Relaxed structures from a DFT study of interstitial H at the coherent twin boundary on (112) in Nb (Im-3m)

They can include metastable forms and reference structures, such as a clean host or a free molecule. Learned potentials proposed many of the starting structures, and made any amorphous part.

A guest at one site (HNb156), relaxed in r2SCAN with the slip held:
157
Lattice="0 -9.3442 0 8.5832 4.6721 0 0 0 35.1298" pbc="T T T"
Nb 3.356 -7.01 0.646
Nb 0.492 -2.34 0.648
Nb 3.356 -2.345 0.639
Nb 6.219 -2.339 0.644
Nb 6.214 2.336 0.644
Nb 0.497 -7.006 0.654
Nb 2.404 -4.677 1.995
Nb 5.269 -4.677 1.998
Nb 8.125 -4.675 1.998
Nb 2.408 -0.014 1.971
Nb 5.275 -0.011 1.978
Nb 8.133 -0.001 1.99
Nb 1.452 -7.007 3.349
Nb 4.322 -2.358 3.333
Nb 1.448 -2.343 3.345
Nb 4.317 2.328 3.342
Nb 7.168 2.33 3.345
Nb 7.182 -2.338 3.351
Nb 3.375 -0.04 4.629
Nb 0.487 -4.665 4.702
Nb 3.363 -4.661 4.706
Nb 6.232 -4.675 4.708
Nb 0.488 -0.009 4.693
Nb 6.22 -0.007 4.696
Nb 2.38 -6.951 6.037
Nb 2.386 -2.356 6.049
Nb 5.261 2.342 6.048
Nb 8.101 2.336 6.05
Nb 5.265 -2.344 6.058
Nb 8.117 -2.331 6.052
H 2.901 0.564 6.368
Nb 1.445 -4.658 7.379
Nb 4.314 -4.673 7.379
Nb 7.162 -4.681 7.387
Nb 1.406 -0.031 7.416
Nb 4.363 -0.032 7.425
Nb 7.184 -0.007 7.386
Nb 0.615 -7.014 8.767
Nb 3.468 -7.006 8.776
Nb 0.592 -2.355 8.774
Nb 3.472 -2.35 8.772
Nb 6.344 -2.345 8.774
Nb 6.319 2.322 8.767
Nb 2.035 -4.679 10.136
Nb 4.895 -4.678 10.134
Nb 7.76 -4.686 10.128
Nb 2.038 -0.011 10.14
Nb 7.763 -0.011 10.139
Nb 4.906 -0.01 10.15
Nb 0.018 -7.018 11.51
Nb 2.877 -7.011 11.512
Nb 0.014 -2.34 11.517
Nb 2.876 -2.343 11.514
Nb 5.739 -2.349 11.516
Nb 5.736 2.338 11.514
Nb 0.957 -4.677 12.84
Nb 3.819 -4.675 12.838
Nb 6.679 -4.676 12.839
Nb 0.958 -0.003 12.837
Nb 3.822 -0.003 12.837
Nb 6.683 -0.005 12.839
Nb 1.931 -7.01 14.179
Nb 1.932 -2.338 14.181
Nb 4.793 -2.341 14.181
Nb 7.654 -2.34 14.181
Nb 4.792 2.335 14.181
Nb 7.654 2.335 14.18
Nb 0.025 -4.674 15.534
Nb 2.885 -4.674 15.534
Nb 5.746 -4.674 15.534
Nb 0.025 -0.001 15.531
Nb 2.888 -0.001 15.53
Nb 5.748 -0.002 15.532
Nb 0.98 -7.01 16.885
Nb 3.841 -7.009 16.885
Nb 0.981 -2.336 16.885
Nb 3.841 -2.337 16.885
Nb 6.702 -2.338 16.886
Nb 6.703 2.335 16.885
Nb 1.926 -4.672 18.23
Nb 4.787 -4.672 18.229
Nb 7.649 -4.672 18.229
Nb 1.926 0.001 18.228
Nb 4.787 0.001 18.229
Nb 7.648 0 18.23
Nb 0.011 -7.006 19.573
Nb 2.872 -7.006 19.573
Nb 0.011 -2.334 19.573
Nb 2.872 -2.334 19.573
Nb 5.733 -2.334 19.573
Nb 5.734 2.338 19.573
Nb 0.968 -4.669 20.926
Nb 3.829 -4.669 20.926
Nb 6.69 -4.669 20.926
Nb 0.967 0.003 20.926
Nb 3.828 0.003 20.926
Nb 6.689 0.003 20.926
Nb 1.924 -7.004 22.278
Nb 1.925 -2.332 22.278
Nb 4.785 -2.332 22.277
Nb 7.647 -2.332 22.278
Nb 4.785 2.34 22.277
Nb 7.647 2.34 22.278
Nb 0.038 -4.667 23.62
Nb 2.899 -4.667 23.619
Nb 5.76 -4.668 23.619
Nb 0.038 0.004 23.62
Nb 2.899 0.004 23.62
Nb 5.76 0.005 23.619
Nb 0.983 -7.003 24.942
Nb 3.844 -7.002 24.942
Nb 0.983 -2.33 24.943
Nb 3.844 -2.33 24.942
Nb 6.705 -2.33 24.942
Nb 6.705 2.342 24.942
Nb 1.826 -4.665 26.322
Nb 4.688 -4.665 26.321
Nb 7.549 -4.665 26.321
Nb 1.827 0.007 26.322
Nb 4.688 0.007 26.321
Nb 7.549 0.007 26.321
Nb 0.396 -7.001 27.684
Nb 3.257 -7.001 27.683
Nb 0.396 -2.328 27.684
Nb 3.256 -2.328 27.684
Nb 6.118 -2.329 27.682
Nb 6.118 2.344 27.683
Nb 2.412 -4.665 29.062
Nb 5.274 -4.664 29.062
Nb 8.136 -4.664 29.064
Nb 2.413 0.008 29.065
Nb 5.275 0.009 29.062
Nb 8.136 0.008 29.062
Nb 1.468 -7.001 30.387
Nb 1.469 -2.328 30.387
Nb 4.33 -2.329 30.384
Nb 7.191 -2.329 30.385
Nb 4.33 2.345 30.384
Nb 7.191 2.345 30.386
Nb 0.493 -4.666 31.727
Nb 3.353 -4.666 31.726
Nb 6.216 -4.664 31.727
Nb 0.494 0.007 31.73
Nb 3.356 0.007 31.727
Nb 6.218 0.008 31.725
Nb 2.398 -7.004 33.081
Nb 2.399 -2.333 33.079
Nb 5.26 -2.332 33.073
Nb 8.12 -2.331 33.081
Nb 5.259 2.343 33.076
Nb 8.12 2.343 33.081
Nb 1.443 -4.672 34.431
Nb 4.3 -4.671 34.431
Nb 7.161 -4.669 34.437
Nb 1.443 0.001 34.437
Nb 4.307 0 34.426
Nb 7.167 0.003 34.431

A guest at one site (HNb156), relaxed in r2SCAN with the slip held:
157
Lattice="0 -9.3442 0 8.5832 4.6721 0 0 0 35.1298" pbc="T T T"
Nb 0.502 -7.023 0.647
Nb 3.361 -7.025 0.643
Nb 6.223 -2.351 0.648
Nb 0.502 -2.347 0.646
Nb 3.364 -2.35 0.644
Nb 6.22 2.323 0.648
Nb 2.414 -4.665 1.986
Nb 5.27 -4.666 1.991
Nb 8.129 -4.665 1.989
Nb 2.409 0.001 1.99
Nb 5.271 0.001 1.995
Nb 8.133 0.008 1.992
Nb 1.454 -6.989 3.342
Nb 4.307 -6.986 3.337
Nb 1.447 -2.303 3.335
Nb 4.313 -2.316 3.346
Nb 7.164 2.366 3.338
Nb 7.175 -2.316 3.351
Nb 0.482 -4.615 4.665
Nb 3.35 -4.626 4.692
Nb 6.208 -4.632 4.703
Nb 0.482 0.046 4.699
Nb 3.351 0.038 4.695
Nb 6.212 0.041 4.698
Nb 2.382 -6.956 6.018
Nb 2.366 -2.257 6.033
Nb 5.238 -2.283 6.049
Nb 8.098 -2.281 6.045
Nb 5.226 2.39 6.04
Nb 8.081 2.403 6.031
Nb 1.4 -4.542 7.298
Nb 4.292 -4.596 7.366
Nb 7.139 -4.608 7.376
Nb 1.419 0.068 7.371
Nb 4.298 0.055 7.37
Nb 7.148 0.063 7.363
H 1.981 -5.688 8.688
Nb 0.54 -6.976 8.751
Nb 3.494 -6.965 8.759
Nb 0.592 -2.273 8.759
Nb 3.442 -2.267 8.763
Nb 6.287 -2.288 8.754
Nb 6.329 2.387 8.759
Nb 4.87 -4.617 10.133
Nb 7.735 -4.627 10.126
Nb 2.016 0.066 10.12
Nb 4.89 0.052 10.123
Nb 7.73 0.055 10.134
Nb 1.995 -4.568 10.207
Nb 2.858 -6.958 11.518
Nb 0.001 -2.284 11.521
Nb 2.867 -2.255 11.529
Nb 5.723 -2.29 11.515
Nb 8.577 -2.292 11.517
Nb 5.717 2.383 11.509
Nb 3.812 -4.628 12.842
Nb 6.666 -4.635 12.833
Nb 0.939 0.046 12.834
Nb 3.806 0.044 12.833
Nb 6.668 0.041 12.837
Nb 0.946 -4.618 12.86
Nb 1.927 -6.98 14.182
Nb 1.925 -2.293 14.187
Nb 4.788 -2.305 14.184
Nb 7.645 -2.308 14.178
Nb 4.786 2.365 14.182
Nb 7.643 2.373 14.181
Nb 0.019 -9.321 15.537
Nb 2.887 -4.652 15.537
Nb 5.744 -4.655 15.533
Nb 0.026 -4.649 15.529
Nb 2.882 0.02 15.535
Nb 5.745 0.019 15.53
Nb 0.981 -7.002 16.885
Nb 3.841 -7.006 16.886
Nb 0.982 -2.328 16.885
Nb 3.843 -2.329 16.888
Nb 6.703 -2.331 16.884
Nb 6.702 2.34 16.885
Nb 1.93 -4.681 18.23
Nb 4.79 -4.682 18.231
Nb 7.65 -4.679 18.231
Nb 1.929 -0.007 18.232
Nb 4.792 -0.009 18.229
Nb 7.653 -0.008 18.228
Nb 0.017 -7.028 19.573
Nb 2.879 -7.03 19.576
Nb 0.017 -2.356 19.572
Nb 2.879 -2.357 19.575
Nb 5.74 -2.356 19.575
Nb 5.74 2.314 19.573
Nb 0.976 -4.702 20.924
Nb 3.837 -4.703 20.927
Nb 6.698 -4.702 20.926
Nb 0.976 -0.029 20.926
Nb 3.838 -0.03 20.927
Nb 6.699 -0.029 20.926
Nb 1.935 -7.043 22.279
Nb 1.935 -2.372 22.278
Nb 4.796 -2.372 22.279
Nb 7.657 -2.371 22.278
Nb 4.796 2.3 22.278
Nb 7.657 2.301 22.277
Nb 0.05 -4.711 23.62
Nb 2.911 -4.711 23.62
Nb 5.772 -4.712 23.621
Nb 0.05 -0.039 23.62
Nb 2.911 -0.039 23.62
Nb 5.772 -0.039 23.62
Nb 0.995 -7.05 24.942
Nb 3.856 -7.05 24.943
Nb 0.995 -2.378 24.942
Nb 3.856 -2.378 24.942
Nb 6.717 -2.377 24.943
Nb 6.717 2.294 24.942
Nb 1.84 -4.716 26.322
Nb 4.701 -4.716 26.322
Nb 7.562 -4.716 26.322
Nb 1.84 -0.044 26.321
Nb 4.701 -0.044 26.322
Nb 7.562 -0.043 26.323
Nb 0.413 -7.053 27.684
Nb 3.273 -7.053 27.684
Nb 0.412 -2.381 27.685
Nb 3.273 -2.381 27.684
Nb 6.134 -2.381 27.684
Nb 6.133 2.291 27.685
Nb 2.429 -4.719 29.063
Nb 5.29 -4.719 29.063
Nb 8.151 -4.718 29.064
Nb 2.429 -0.046 29.063
Nb 5.29 -0.046 29.063
Nb 8.15 -0.046 29.064
Nb 1.484 -7.054 30.386
Nb 1.484 -2.382 30.386
Nb 4.345 -2.382 30.385
Nb 7.206 -2.382 30.387
Nb 4.345 2.29 30.387
Nb 7.206 2.29 30.388
Nb 0.507 -4.716 31.729
Nb 3.369 -4.716 31.727
Nb 6.23 -4.715 31.728
Nb 0.508 -0.043 31.727
Nb 3.369 -0.043 31.728
Nb 6.231 -0.043 31.729
Nb 2.41 -7.047 33.079
Nb 2.41 -2.375 33.078
Nb 5.271 -2.373 33.079
Nb 8.131 -2.374 33.08
Nb 5.272 2.297 33.081
Nb 8.132 2.298 33.083
Nb 1.451 -4.701 34.432
Nb 4.312 -4.701 34.431
Nb 7.172 -4.698 34.431
Nb 1.451 -0.029 34.43
Nb 4.313 -0.03 34.432
Nb 7.173 -0.028 34.437

A guest at one site (HNb156), relaxed in r2SCAN with the slip held:
157
Lattice="0 -9.3442 0 8.5832 4.6721 0 0 0 35.1298" pbc="T T T"
Nb 3.363 -7.017 0.646
Nb 0.497 -2.346 0.647
Nb 3.36 -2.344 0.648
Nb 6.221 -2.345 0.648
Nb 6.219 2.325 0.648
Nb 0.501 -7.018 0.652
Nb 2.414 -4.666 1.994
Nb 5.272 -4.67 1.989
Nb 8.131 -4.676 1.991
Nb 2.41 -0.006 1.986
Nb 5.273 -0.003 1.992
Nb 8.134 0.001 1.997
Nb 1.451 -7.009 3.332
Nb 1.446 -2.326 3.348
Nb 4.312 -2.326 3.347
Nb 7.179 -2.328 3.348
Nb 4.311 2.343 3.342
Nb 7.168 2.343 3.34
Nb 0.491 -4.645 4.702
Nb 3.357 -4.641 4.685
Nb 6.214 -4.649 4.699
Nb 0.489 0.012 4.695
Nb 3.355 0.004 4.693
Nb 6.223 0.019 4.704
Nb 2.378 -7.017 6.001
Nb 2.374 -2.301 6.048
Nb 5.261 -2.293 6.043
Nb 8.114 -2.312 6.046
Nb 5.251 2.358 6.037
Nb 8.087 2.367 6.044
H 2.848 -5.815 7.433
Nb 1.378 -4.588 7.38
Nb 4.338 -4.598 7.374
Nb 7.169 -4.636 7.374
Nb 1.433 0.025 7.372
Nb 4.302 0.025 7.381
Nb 7.144 0.035 7.382
Nb 0.582 -6.991 8.772
Nb 3.471 -7.014 8.813
Nb 0.581 -2.298 8.77
Nb 3.459 -2.303 8.765
Nb 6.326 -2.317 8.759
Nb 6.309 2.357 8.766
Nb 4.888 -4.653 10.131
Nb 7.745 -4.657 10.127
Nb 2.022 -4.639 10.144
Nb 2.024 0.016 10.136
Nb 4.895 0.003 10.142
Nb 7.753 0.023 10.129
Nb 0.006 -6.993 11.512
Nb 2.867 -6.993 11.526
Nb 0.004 -2.323 11.519
Nb 2.866 -2.321 11.512
Nb 5.728 -2.326 11.512
Nb 5.723 2.344 11.511
Nb 0.949 -4.654 12.841
Nb 3.815 -4.658 12.836
Nb 6.674 -4.66 12.833
Nb 0.95 0.012 12.838
Nb 3.814 0.006 12.84
Nb 6.674 0.011 12.838
Nb 1.929 -6.998 14.177
Nb 1.926 -2.326 14.181
Nb 4.789 -2.327 14.18
Nb 7.649 -2.327 14.177
Nb 4.789 2.345 14.179
Nb 7.647 2.347 14.179
Nb 0.023 -4.663 15.529
Nb 2.885 -4.664 15.532
Nb 5.745 -4.664 15.531
Nb 0.022 0.009 15.532
Nb 2.884 0.006 15.533
Nb 5.745 0.006 15.533
Nb 0.98 -7.003 16.883
Nb 3.841 -7.004 16.884
Nb 0.979 -2.332 16.885
Nb 3.841 -2.333 16.885
Nb 6.703 -2.332 16.885
Nb 6.701 2.341 16.885
Nb 1.928 -4.672 18.229
Nb 4.789 -4.672 18.229
Nb 7.65 -4.671 18.228
Nb 1.928 0.001 18.228
Nb 4.79 0 18.228
Nb 7.651 0 18.228
Nb 0.015 -7.012 19.572
Nb 2.876 -7.012 19.572
Nb 0.015 -2.34 19.572
Nb 2.876 -2.34 19.573
Nb 5.738 -2.34 19.573
Nb 5.737 2.332 19.573
Nb 0.972 -4.68 20.925
Nb 3.833 -4.68 20.926
Nb 6.694 -4.68 20.925
Nb 0.973 -0.008 20.925
Nb 3.834 -0.008 20.925
Nb 6.695 -0.008 20.926
Nb 1.93 -7.019 22.277
Nb 1.93 -2.347 22.277
Nb 4.792 -2.347 22.277
Nb 7.653 -2.347 22.278
Nb 4.791 2.325 22.277
Nb 7.652 2.326 22.277
Nb 0.044 -4.685 23.62
Nb 2.905 -4.685 23.619
Nb 5.767 -4.685 23.62
Nb 0.045 -0.012 23.619
Nb 2.906 -0.013 23.619
Nb 5.766 -0.012 23.619
Nb 0.989 -7.023 24.943
Nb 3.85 -7.022 24.942
Nb 0.989 -2.35 24.942
Nb 3.85 -2.35 24.942
Nb 6.711 -2.35 24.942
Nb 6.711 2.322 24.942
Nb 1.834 -4.688 26.322
Nb 4.695 -4.688 26.322
Nb 7.555 -4.688 26.322
Nb 1.833 -0.016 26.322
Nb 4.694 -0.016 26.322
Nb 7.555 -0.016 26.322
Nb 0.404 -7.025 27.684
Nb 3.265 -7.025 27.684
Nb 0.404 -2.353 27.684
Nb 3.265 -2.354 27.684
Nb 6.126 -2.354 27.684
Nb 6.126 2.318 27.684
Nb 2.421 -4.691 29.063
Nb 5.283 -4.691 29.064
Nb 8.144 -4.691 29.064
Nb 2.422 -0.018 29.064
Nb 5.282 -0.019 29.063
Nb 8.143 -0.019 29.063
Nb 1.476 -7.027 30.387
Nb 1.476 -2.356 30.386
Nb 4.337 -2.356 30.386
Nb 7.199 -2.355 30.386
Nb 4.338 2.317 30.386
Nb 7.199 2.316 30.387
Nb 0.501 -4.692 31.729
Nb 3.362 -4.691 31.728
Nb 6.224 -4.691 31.729
Nb 0.502 -0.018 31.729
Nb 3.362 -0.018 31.728
Nb 6.223 -0.02 31.728
Nb 2.405 -7.024 33.081
Nb 2.404 -2.354 33.08
Nb 5.267 -2.354 33.079
Nb 8.128 -2.353 33.081
Nb 5.266 2.318 33.081
Nb 8.126 2.317 33.08
Nb 1.447 -4.685 34.435
Nb 4.308 -4.684 34.432
Nb 7.169 -4.687 34.432
Nb 1.448 -0.015 34.433
Nb 4.308 -0.016 34.43
Nb 7.168 -0.015 34.434

A guest at one site (HNb156), relaxed in r2SCAN with the slip held:
157
Lattice="0 -9.3442 0 8.5832 4.6721 0 0 0 35.1298" pbc="T T T"
Nb 0.496 -6.993 0.63
Nb 3.357 -6.999 0.64
Nb 0.489 -2.326 0.644
Nb 3.355 -2.331 0.645
Nb 6.223 -2.328 0.646
Nb 6.213 2.348 0.641
Nb 2.401 -4.658 1.985
Nb 5.27 -4.677 1.998
Nb 8.125 -4.685 1.994
Nb 2.416 -0.023 1.976
Nb 5.272 -0.01 1.988
Nb 8.125 0.002 1.979
Nb 1.439 -6.993 3.298
Nb 7.183 -2.357 3.343
Nb 4.32 2.321 3.339
Nb 7.154 2.314 3.344
Nb 1.441 -2.362 3.351
Nb 4.335 -2.373 3.354
H 1.918 -8.256 4.684
Nb 0.489 -4.695 4.697
Nb 3.361 -4.697 4.718
Nb 6.197 -4.714 4.714
Nb 0.43 -0.087 4.714
Nb 3.419 -0.085 4.701
Nb 6.234 -0.039 4.702
Nb 2.389 -7.01 6.095
Nb 2.392 -2.373 6.059
Nb 5.263 -2.37 6.063
Nb 8.098 -2.362 6.064
Nb 5.23 2.304 6.064
Nb 8.08 2.288 6.058
Nb 1.443 -4.678 7.391
Nb 4.303 -4.692 7.398
Nb 7.16 -4.703 7.389
Nb 1.43 -0.045 7.397
Nb 4.304 -0.033 7.383
Nb 7.162 -0.022 7.38
Nb 0.599 -7.023 8.766
Nb 3.453 -7.02 8.779
Nb 0.596 -2.357 8.768
Nb 3.465 -2.352 8.768
Nb 6.334 -2.348 8.77
Nb 6.314 2.317 8.768
Nb 2.034 -4.684 10.136
Nb 4.892 -4.683 10.135
Nb 7.75 -4.689 10.131
Nb 2.029 -0.018 10.13
Nb 4.894 -0.015 10.127
Nb 7.756 -0.012 10.131
Nb 0.014 -7.021 11.509
Nb 2.873 -7.023 11.514
Nb 0.009 -2.348 11.513
Nb 2.873 -2.348 11.512
Nb 5.735 -2.348 11.511
Nb 5.731 2.322 11.51
Nb 0.955 -4.684 12.837
Nb 3.815 -4.684 12.837
Nb 6.675 -4.684 12.834
Nb 0.952 -0.014 12.833
Nb 3.815 -0.015 12.833
Nb 6.677 -0.014 12.833
Nb 1.927 -7.021 14.177
Nb 1.928 -2.346 14.178
Nb 4.79 -2.347 14.178
Nb 7.65 -2.347 14.177
Nb 4.789 2.323 14.177
Nb 7.649 2.324 14.177
Nb 0.023 -4.681 15.53
Nb 2.885 -4.681 15.53
Nb 5.745 -4.681 15.529
Nb 0.022 -0.009 15.529
Nb 2.883 -0.01 15.529
Nb 5.745 -0.01 15.529
Nb 0.979 -7.014 16.881
Nb 3.841 -7.015 16.882
Nb 0.979 -2.342 16.882
Nb 3.84 -2.342 16.883
Nb 6.701 -2.342 16.882
Nb 6.701 2.33 16.881
Nb 1.927 -4.674 18.226
Nb 4.788 -4.674 18.226
Nb 7.649 -4.674 18.226
Nb 1.926 -0.002 18.226
Nb 4.788 -0.002 18.226
Nb 7.649 -0.002 18.225
Nb 0.013 -7.005 19.57
Nb 2.874 -7.005 19.57
Nb 0.013 -2.333 19.57
Nb 2.874 -2.333 19.571
Nb 5.736 -2.333 19.57
Nb 5.735 2.339 19.57
Nb 0.97 -4.665 20.923
Nb 3.831 -4.665 20.923
Nb 6.692 -4.665 20.923
Nb 0.97 0.007 20.923
Nb 3.831 0.007 20.923
Nb 6.692 0.007 20.923
Nb 1.928 -6.997 22.274
Nb 1.928 -2.326 22.275
Nb 4.789 -2.325 22.275
Nb 7.65 -2.325 22.274
Nb 4.789 2.346 22.275
Nb 7.65 2.346 22.274
Nb 0.042 -4.659 23.616
Nb 2.903 -4.659 23.616
Nb 5.764 -4.659 23.616
Nb 0.042 0.013 23.616
Nb 2.903 0.013 23.617
Nb 5.764 0.013 23.617
Nb 0.987 -6.992 24.939
Nb 3.848 -6.992 24.939
Nb 0.987 -2.32 24.939
Nb 3.848 -2.32 24.939
Nb 6.709 -2.32 24.939
Nb 6.709 2.351 24.939
Nb 1.832 -4.654 26.319
Nb 4.693 -4.653 26.319
Nb 7.554 -4.654 26.319
Nb 1.832 0.019 26.319
Nb 4.693 0.019 26.319
Nb 7.554 0.019 26.319
Nb 0.403 -6.988 27.681
Nb 3.265 -6.987 27.681
Nb 0.404 -2.315 27.68
Nb 3.265 -2.315 27.68
Nb 6.126 -2.315 27.681
Nb 6.126 2.358 27.681
Nb 2.421 -4.648 29.059
Nb 5.282 -4.647 29.059
Nb 8.143 -4.647 29.06
Nb 2.421 0.024 29.059
Nb 5.283 0.024 29.06
Nb 8.143 0.024 29.06
Nb 1.477 -6.984 30.383
Nb 4.338 -6.982 30.382
Nb 1.476 -2.31 30.381
Nb 4.339 -2.311 30.382
Nb 7.2 -2.311 30.384
Nb 7.198 2.364 30.381
Nb 0.501 -4.647 31.724
Nb 3.362 -4.646 31.723
Nb 6.222 -4.646 31.726
Nb 0.502 0.024 31.726
Nb 3.363 0.022 31.723
Nb 6.223 0.025 31.723
Nb 2.408 -6.985 33.076
Nb 2.403 -2.315 33.075
Nb 5.266 -2.315 33.077
Nb 8.129 -2.313 33.081
Nb 5.262 2.361 33.076
Nb 8.123 2.361 33.074
Nb 4.305 -4.653 34.43
Nb 7.168 -4.655 34.436
Nb 1.444 -4.648 34.424
Nb 1.451 0.01 34.43
Nb 4.307 0.014 34.424
Nb 7.165 0.022 34.426

A guest at one site (HNb156), relaxed in r2SCAN with the slip held:
157
Lattice="0 -9.3442 0 8.5832 4.6721 0 0 0 35.1298" pbc="T T T"
Nb 0.489 -7.001 0.636
Nb 3.354 -7.019 0.646
Nb 0.482 -2.341 0.649
Nb 3.37 -2.348 0.643
Nb 6.223 -2.341 0.647
Nb 6.203 2.327 0.643
Nb 2.413 -4.661 2.009
Nb 5.249 -4.682 1.997
Nb 8.062 -4.697 1.954
Nb 2.462 -0.035 1.968
Nb 5.285 -0.009 1.993
Nb 8.126 0.001 2
H 0.958 -8.799 3.018
Nb 1.461 -6.959 3.366
Nb 1.456 -2.354 3.363
Nb 4.323 -2.335 3.364
Nb 7.162 -2.332 3.362
Nb 4.31 2.334 3.361
Nb 7.16 2.33 3.352
Nb 0.5 -4.662 4.718
Nb 3.369 -4.668 4.722
Nb 6.217 -4.679 4.724
Nb 3.374 -0.01 4.727
Nb 6.217 -0.004 4.715
Nb 0.479 -0.037 4.778
Nb 2.387 -7.012 6.06
Nb 2.391 -2.341 6.068
Nb 5.255 -2.342 6.067
Nb 8.107 -2.345 6.068
Nb 5.241 2.331 6.062
Nb 8.1 2.318 6.077
Nb 1.445 -4.678 7.385
Nb 4.3 -4.677 7.39
Nb 7.158 -4.684 7.4
Nb 1.438 -0.015 7.406
Nb 4.304 -0.007 7.385
Nb 7.165 -0.007 7.385
Nb 0.597 -7.014 8.768
Nb 3.456 -7.011 8.764
Nb 0.595 -2.346 8.777
Nb 3.461 -2.343 8.771
Nb 6.323 -2.341 8.771
Nb 6.314 2.329 8.772
Nb 2.024 -4.678 10.132
Nb 4.885 -4.676 10.133
Nb 7.748 -4.677 10.136
Nb 2.028 -0.006 10.133
Nb 4.89 -0.005 10.13
Nb 7.749 -0.006 10.133
Nb 0.01 -7.012 11.512
Nb 2.869 -7.012 11.511
Nb 0.008 -2.342 11.516
Nb 2.87 -2.342 11.512
Nb 5.732 -2.34 11.512
Nb 5.73 2.331 11.512
Nb 0.952 -4.678 12.837
Nb 3.813 -4.677 12.835
Nb 6.674 -4.676 12.835
Nb 0.953 -0.004 12.836
Nb 3.813 -0.005 12.833
Nb 6.673 -0.006 12.835
Nb 1.926 -7.012 14.177
Nb 1.927 -2.341 14.177
Nb 4.788 -2.34 14.177
Nb 7.648 -2.34 14.177
Nb 4.787 2.331 14.176
Nb 7.649 2.331 14.177
Nb 0.023 -4.676 15.53
Nb 2.885 -4.676 15.529
Nb 5.745 -4.676 15.528
Nb 0.023 -0.004 15.529
Nb 2.884 -0.004 15.529
Nb 5.745 -0.004 15.529
Nb 0.98 -7.011 16.882
Nb 3.841 -7.01 16.881
Nb 0.98 -2.339 16.882
Nb 3.841 -2.338 16.882
Nb 6.701 -2.338 16.882
Nb 6.702 2.334 16.881
Nb 1.928 -4.673 18.226
Nb 4.789 -4.673 18.226
Nb 7.65 -4.673 18.226
Nb 1.927 -0.001 18.226
Nb 4.788 -0.001 18.226
Nb 7.65 -0.001 18.226
Nb 0.014 -7.007 19.57
Nb 2.875 -7.007 19.57
Nb 0.014 -2.335 19.57
Nb 2.875 -2.335 19.57
Nb 5.736 -2.335 19.57
Nb 5.736 2.337 19.57
Nb 0.971 -4.67 20.923
Nb 3.832 -4.67 20.923
Nb 6.693 -4.67 20.922
Nb 0.971 0.002 20.923
Nb 3.833 0.002 20.923
Nb 6.694 0.002 20.923
Nb 1.93 -7.005 22.275
Nb 1.93 -2.333 22.275
Nb 4.791 -2.333 22.275
Nb 7.652 -2.333 22.275
Nb 4.791 2.339 22.274
Nb 7.652 2.339 22.274
Nb 0.044 -4.667 23.617
Nb 2.905 -4.667 23.617
Nb 5.766 -4.668 23.616
Nb 0.044 0.004 23.617
Nb 2.905 0.005 23.617
Nb 5.766 0.005 23.616
Nb 0.989 -7.001 24.94
Nb 3.85 -7.001 24.939
Nb 0.989 -2.33 24.94
Nb 3.85 -2.33 24.939
Nb 6.711 -2.329 24.939
Nb 6.711 2.343 24.939
Nb 1.835 -4.663 26.319
Nb 4.696 -4.663 26.319
Nb 7.556 -4.663 26.319
Nb 1.834 0.009 26.319
Nb 4.695 0.009 26.318
Nb 7.556 0.009 26.318
Nb 0.405 -6.998 27.681
Nb 3.267 -6.998 27.682
Nb 0.405 -2.325 27.682
Nb 3.266 -2.327 27.681
Nb 6.127 -2.326 27.68
Nb 6.128 2.347 27.681
Nb 2.421 -4.663 29.061
Nb 5.283 -4.661 29.061
Nb 8.143 -4.66 29.061
Nb 2.421 0.01 29.06
Nb 5.283 0.011 29.057
Nb 8.144 0.011 29.059
Nb 1.477 -6.998 30.384
Nb 1.477 -2.326 30.383
Nb 4.338 -2.327 30.381
Nb 7.201 -2.325 30.383
Nb 4.336 2.346 30.382
Nb 7.199 2.348 30.384
Nb 0.501 -4.663 31.725
Nb 3.357 -4.664 31.729
Nb 6.221 -4.664 31.731
Nb 0.505 0.008 31.729
Nb 3.364 0.005 31.721
Nb 6.224 0.009 31.719
Nb 2.4 -7.008 33.079
Nb 2.4 -2.33 33.077
Nb 5.265 -2.33 33.075
Nb 8.13 -2.327 33.076
Nb 5.258 2.337 33.076
Nb 8.123 2.342 33.076
Nb 1.437 -4.668 34.435
Nb 4.292 -4.673 34.433
Nb 7.15 -4.676 34.419
Nb 1.452 -0.004 34.43
Nb 4.316 -0.008 34.423
Nb 7.168 0.002 34.423
